Relaxed surfaces of Lu2Cu3Ga5 (P-4m2)

Miller indices refer to the conventional cell with roughly a = 4.0 Å, c = 10.2 Å. A slab's termination, or an adsorbate's site, needn't be the most stable one. Unless it was free, the lattice is the bulk crystal's, which may come from another functional.

A (103) slab (9 Cu, 15 Ga and 6 Lu atoms), relaxed in r2SCAN with the first 10 atoms held:
30
Lattice="4.0117 0 0 0 15.8818 0 0 0 21.784" pbc="T T F"
Ga 0 0.341 10.238
Cu 2.006 8.282 10.238
Ga 0 13.744 10.433
Ga 2.006 5.907 10.553
Lu 2.006 11.422 10.81
Lu 0 3.622 10.974
Ga 0 9.137 11.231
Ga 2.006 1.299 11.351
Cu 0 6.762 11.546
Cu 2.006 14.703 11.546
Ga 0 0.694 7.575
Ga 0 3.146 7.912
Ga 2.006 8.783 7.864
Cu 2.006 11.199 7.982
Ga 0 12.354 8.332
Lu 2.006 14.596 8.441
Ga 2.006 4.433 8.519
Lu 0 6.687 8.547
Cu 0 9.861 8.831
Cu 2.006 1.834 8.911
Cu 2.006 5.188 12.947
Ga 0 13.189 12.983
Lu 2.006 8.322 13.219
Lu 0 0.435 13.356
Ga 2.006 2.695 13.421
Ga 0 10.531 13.364
Cu 2.006 11.826 13.637
Cu 0 3.856 13.78
Ga 0 6.267 13.944
Ga 2.006 14.366 14.108

A (103) slab (9 Cu, 15 Ga and 6 Lu atoms), relaxed in r2SCAN with the first 15 atoms held:
30
Lattice="4.0117 0 0 0 15.8818 0 0 0 21.784" pbc="T T F"
Ga 0 0.694 6.325
Ga 2.006 8.783 6.614
Ga 0 3.146 6.662
Cu 2.006 11.199 6.732
Ga 0 12.354 7.082
Lu 2.006 14.596 7.191
Ga 2.006 4.433 7.269
Lu 0 6.687 7.297
Cu 0 9.861 7.581
Cu 2.006 1.834 7.661
Ga 0 0.341 8.988
Cu 2.006 8.282 8.988
Ga 0 13.744 9.183
Ga 2.006 5.907 9.303
Lu 2.006 11.422 9.56
Lu 0 3.642 9.782
Ga 0 9.195 9.912
Ga 2.006 1.323 10.119
Cu 0 6.763 10.295
Cu 2.006 14.689 10.291
Cu 2.006 5.197 11.71
Ga 0 13.195 11.735
Lu 2.006 8.338 11.931
Lu 0 0.44 12.112
Ga 0 10.534 12.089
Ga 2.006 2.704 12.202
Cu 2.006 11.829 12.378
Cu 0 3.871 12.572
Ga 0 6.286 12.69
Ga 2.006 14.369 12.856

A (103) slab (9 Cu, 15 Ga and 6 Lu atoms), relaxed in r2SCAN with the first 15 atoms held:
30
Lattice="4.0117 0 0 0 15.8818 0 0 0 21.784" pbc="T T F"
Ga 2.006 14.366 6.426
Ga 0 6.267 6.59
Cu 0 3.856 6.754
Cu 2.006 11.826 6.897
Ga 2.006 2.695 7.113
Lu 0 0.435 7.178
Ga 0 10.531 7.17
Lu 2.006 8.322 7.315
Cu 2.006 5.188 7.587
Ga 0 13.189 7.551
Cu 0 6.762 8.988
Cu 2.006 14.703 8.988
Ga 2.006 1.299 9.183
Ga 0 9.137 9.303
Lu 0 3.622 9.56
Lu 2.006 11.439 9.726
Ga 2.006 5.847 9.915
Ga 0 13.763 10.048
Cu 2.006 8.268 10.294
Ga 0 0.468 10.495
Cu 2.006 1.839 11.633
Cu 0 9.861 11.699
Ga 2.006 4.423 11.999
Lu 0 6.673 11.951
Ga 0 12.353 12.145
Lu 2.006 14.597 12.094
Cu 2.006 11.202 12.547
Ga 0 3.121 12.639
Ga 2.006 8.783 12.657
Ga 0 0.682 13.126

A (103) slab with S added as an adsorbate (18 Cu, 30 Ga, 12 Lu and 1 S atoms), relaxed in r2SCAN with the first 30 atoms held:
61
Lattice="8.0234 0 0 0 15.8818 0 0 0 21.784" pbc="T T F"
Ga 2.006 14.366 6.426
Ga 6.018 14.366 6.426
Ga 0 6.267 6.59
Ga 4.012 6.267 6.59
Cu 0 3.856 6.754
Cu 4.012 3.856 6.754
Cu 2.006 11.826 6.897
Cu 6.018 11.826 6.897
Ga 2.006 2.695 7.113
Ga 6.018 2.695 7.113
Lu 0 0.435 7.178
Lu 4.012 0.435 7.178
Ga 0 10.531 7.17
Ga 4.012 10.531 7.17
Lu 2.006 8.322 7.315
Lu 6.018 8.322 7.315
Cu 2.006 5.188 7.587
Cu 6.018 5.188 7.587
Ga 0 13.189 7.551
Ga 4.012 13.189 7.551
Cu 0 6.762 8.988
Cu 4.012 6.762 8.988
Cu 2.006 14.703 8.988
Cu 6.018 14.703 8.988
Ga 2.006 1.299 9.183
Ga 6.018 1.299 9.183
Ga 0 9.137 9.303
Ga 4.012 9.137 9.303
Lu 0 3.622 9.56
Lu 4.012 3.622 9.56
Lu 6.018 11.445 9.729
Lu 2.006 11.466 9.692
Ga 6.018 5.829 9.947
Ga 2.006 5.913 9.913
Ga 4.021 13.775 10.041
Ga 8.015 13.775 10.041
Cu 6.018 8.231 10.242
Cu 2.006 8.357 10.374
Ga 4.016 0.473 10.5
Ga 8.019 0.473 10.5
Cu 2.006 1.74 11.635
Cu 6.018 1.856 11.621
Cu 0.022 9.884 11.667
Cu 3.989 9.884 11.667
Ga 2.006 4.233 11.755
Ga 6.018 4.425 12.039
Lu 0.085 6.642 12.08
Lu 3.927 6.642 12.08
Ga 4.039 12.376 12.138
Ga 7.996 12.376 12.138
Lu 2.006 14.553 12.107
Lu 6.018 14.606 12.092
Cu 6.018 11.201 12.546
Ga 6.018 8.802 12.568
Cu 2.006 11.319 12.585
Ga 0.001 3.112 12.672
Ga 4.011 3.112 12.672
Ga 2.006 8.952 12.744
Ga 4.014 0.669 13.133
Ga 8.021 0.669 13.133
S 2.006 6.974 13.88

A (103) slab with S added as an adsorbate (18 Cu, 30 Ga, 12 Lu and 1 S atoms), relaxed in r2SCAN with the first 30 atoms held:
61
Lattice="8.0234 0 0 0 15.8818 0 0 0 21.784" pbc="T T F"
Ga 0 0.694 6.325
Ga 4.012 0.694 6.325
Ga 2.006 8.783 6.614
Ga 6.018 8.783 6.614
Ga 0 3.146 6.662
Ga 4.012 3.146 6.662
Cu 2.006 11.199 6.732
Cu 6.018 11.199 6.732
Ga 0 12.354 7.082
Ga 4.012 12.354 7.082
Lu 2.006 14.596 7.191
Lu 6.018 14.596 7.191
Ga 2.006 4.433 7.269
Ga 6.018 4.433 7.269
Lu 0 6.687 7.297
Lu 4.012 6.687 7.297
Cu 0 9.861 7.581
Cu 4.012 9.861 7.581
Cu 2.006 1.834 7.661
Cu 6.018 1.834 7.661
Ga 0 0.341 8.988
Ga 4.012 0.341 8.988
Cu 2.006 8.282 8.988
Cu 6.018 8.282 8.988
Ga 0 13.744 9.183
Ga 4.012 13.744 9.183
Ga 2.006 5.907 9.303
Ga 6.018 5.907 9.303
Lu 2.006 11.422 9.56
Lu 6.018 11.422 9.56
Lu 0 3.59 9.75
Lu 4.012 3.643 9.785
Ga 0 9.146 9.894
Ga 4.012 9.223 9.929
Ga 2.013 1.302 10.122
Ga 6.01 1.302 10.122
Cu 4.012 6.817 10.239
Cu 0 6.709 10.348
Cu 2.003 14.672 10.317
Cu 6.02 14.672 10.317
Cu 1.985 5.186 11.686
Cu 6.039 5.186 11.686
Ga 4.012 13.233 11.747
Ga 0 13.318 11.727
Ga 0 10.734 11.844
Lu 1.948 8.389 12.038
Lu 6.075 8.389 12.038
Lu 0 0.492 12.139
Lu 4.012 0.457 12.122
Ga 4.012 10.57 12.099
Ga 2.03 2.701 12.186
Ga 5.993 2.701 12.186
Cu 2.01 11.893 12.379
Cu 6.014 11.893 12.379
Cu 0 3.789 12.613
Cu 4.012 3.88 12.575
Ga 4.012 6.272 12.589
Ga 0 6.162 12.736
Ga 2.016 14.416 12.901
Ga 6.008 14.416 12.901
S 0 8.2 13.821
